Relaxed structures: CsRbTe3

In CsRbTe3, one Te atom in 18 (5-fold site) was replaced by As, Se or Sb. All runs used one cell of 30 atoms, in which the atoms and the lattice relaxed.

CsRbTe3 (Cc), relaxed in PBEsol:
{"group": "Cc", "cell": {"a": 8.389, "b": 11.78, "c": 8.256, "beta": 90.12}, "sites": [["Cs", "4a", 0.0005, 0.0804, 0.9951], ["Rb", "4a", 0, 0.4107, 0.7827], ["Te", "4a", 0.0003, 0.2797, 0.3569], ["Te", "4a", 0.2463, 0.1715, 0.6375], ["Te", "4a", 0.2528, 0.3297, 0.1395]]}

As substituting for Te (5-fold site) in CsRbTe3 (Cc), 1 in 18, spin-polarized, relaxed in PBEsol:
30
Lattice="-4.2024 -5.8577 -8.2675 -4.2022 5.8769 -8.2808 8.399 0.0098 -8.2713" pbc="T T T"
Cs 0.021 0.934 -20.656
Te 2.109 -3.842 -17.706
Te -2.073 2.007 -17.727
Te 2.074 2.026 -17.701
Cs 0.02 -0.923 -16.506
Cs 4.174 4.952 -16.514
Te 4.183 -2.571 -15.364
Te 0.01 3.29 -15.375
Rb -4.203 1.082 -14.783
Rb 4.212 1.075 -14.759
Te -6.219 -1.978 -13.639
Te -2.172 -1.989 -13.644
Te -2.121 3.856 -13.569
Te 2.113 3.867 -13.56
Te 2.067 -2.003 -13.536
Cs -0.028 0.935 -12.354
Te 0.012 -3.242 -11.208
Te -4.18 2.574 -11.23
Te 4.157 2.59 -11.206
Rb -4.192 -1.031 -10.612
Rb 4.19 -1.036 -10.62
Rb 0 4.84 -10.599
Te -2.127 -3.826 -9.407
Te -2.068 2.091 -9.42
Te 2.05 2.066 -9.43
Cs 0 -0.906 -8.225
As -0.001 3.258 -6.878
Rb 4.194 1.06 -6.491
Te -2.093 -2 -5.301
Cs 0.007 0.88 -4.048

Se substituting for Te (5-fold site) in CsRbTe3 (Cc), 1 in 18, relaxed in PBEsol:
30
Lattice="-4.1841 -5.9017 -8.2459 -4.1826 5.8982 -8.2442 8.3431 -0.0003 -8.2332" pbc="T T T"
Cs -0.013 0.948 -20.58
Te 2.113 -3.907 -17.648
Te -2.08 2.009 -17.644
Te 2.037 2.012 -17.623
Cs 0.001 -0.957 -16.47
Cs 4.155 4.935 -16.458
Te 4.145 -2.601 -15.308
Te 0.002 3.295 -15.311
Se -4.18 -2.509 -15.078
Rb -4.192 1.019 -14.706
Rb 4.167 1.046 -14.698
Te -6.26 -2.018 -13.535
Te -2.099 -2.004 -13.548
Te 2.011 -2.033 -13.492
Te -2.127 3.872 -13.502
Te 2.116 3.878 -13.5
Cs -0.013 0.961 -12.312
Te -0.025 -3.323 -11.189
Te -4.164 2.577 -11.191
Te 4.152 2.56 -11.175
Rb 4.161 -1.059 -10.575
Rb -4.174 -1.045 -10.563
Rb -0.018 4.831 -10.501
Te -2.152 -3.883 -9.379
Te -2.07 2.029 -9.383
Te 2.045 2.055 -9.369
Cs -0.004 -0.945 -8.22
Rb 4.171 1.04 -6.463
Te -2.074 -2.009 -5.286
Cs 0.008 0.967 -4.137

Sb substituting for Te (5-fold site) in CsRbTe3 (Cc), 1 in 18, spin-polarized, relaxed in PBEsol:
30
Lattice="-4.2145 -5.8684 -8.2943 -4.215 5.8689 -8.2943 8.4269 -0.0003 -8.293" pbc="T T T"
Cs 0.011 0.92 -20.69
Te -2.082 1.983 -17.758
Te 2.104 -3.856 -17.74
Te 2.085 2.01 -17.735
Cs 0.011 -0.94 -16.535
Cs 4.194 4.945 -16.539
Te 4.21 -2.585 -15.399
Te 0.001 3.277 -15.401
Rb -4.214 1.075 -14.798
Rb 4.233 1.066 -14.785
Te -6.303 -1.975 -13.627
Te -2.122 -2.007 -13.628
Te 2.094 -2.012 -13.581
Te -2.13 3.844 -13.599
Te 2.116 3.859 -13.604
Cs -0.015 0.92 -12.391
Te -4.218 2.577 -11.252
Te 0.018 -3.245 -11.24
Te 4.191 2.599 -11.238
Rb -4.213 -1.053 -10.651
Rb 0.015 4.846 -10.684
Rb 4.206 -1.049 -10.645
Te 2.06 2.041 -9.463
Te -2.068 2.089 -9.455
Te -2.115 -3.836 -9.433
Cs 0.004 -0.943 -8.244
Sb -0.01 3.147 -7.05
Rb 4.205 1.059 -6.497
Te -2.095 -2.007 -5.311
Cs 0 0.858 -4.004
